Relaxed point defects in TaPd2 (I4/mmm)

Each is one defect in a periodic cell, named by the atoms that it adds and removes. Nearby atoms may have rearranged, and its site needn't be the most stable one. Unless it was free, the lattice is the bulk crystal's, which may come from another functional.

One Pd vacancy (Pd31Ta16), relaxed in r2SCAN:
47
Lattice="6.7078 6.7078 0 -6.7078 6.7078 0 0 -6.7078 8.4203" pbc="T T T"
Ta -3.354 3.354 0.011
Ta 3.354 3.354 0.011
Pd -1.572 1.572 1.394
Pd 1.572 1.572 1.394
Pd -1.666 5.042 1.354
Pd 1.666 5.042 1.354
Pd -5.136 5.136 1.394
Pd 5.136 5.136 1.394
Pd -1.666 8.374 1.354
Pd 1.666 8.374 1.354
Pd 0 3.324 2.831
Pd -3.354 3.354 2.784
Pd 3.354 3.354 2.784
Pd -3.384 6.708 2.831
Pd 0 6.708 2.843
Pd 3.384 6.708 2.831
Pd 0 10.092 2.831
Ta -1.662 1.662 4.167
Ta 1.662 1.662 4.167
Ta -5.046 5.046 4.167
Ta -1.678 5.03 4.198
Ta 1.678 5.03 4.198
Ta 5.046 5.046 4.167
Ta -1.678 8.386 4.198
Ta 1.678 8.386 4.198
Pd 0 0 5.422
Pd -3.354 3.354 5.528
Pd 3.354 3.354 5.528
Pd 0 -3.38 5.566
Pd -3.38 0 5.566
Pd 3.38 0 5.566
Pd 0 3.38 5.566
Pd 0 6.708 5.603
Pd -1.668 -1.668 7.025
Pd 1.668 -1.668 7.025
Pd -1.668 1.668 7.025
Pd 1.668 1.668 7.025
Pd -4.997 1.711 7.057
Pd 4.997 1.711 7.057
Pd -1.711 4.997 7.057
Pd 1.711 4.997 7.057
Ta 0 -3.358 8.419
Ta -3.358 0 8.419
Ta 0 0 8.393
Ta 3.358 0 8.419
Ta 0 3.358 8.419
Ta 0 6.708 8.352
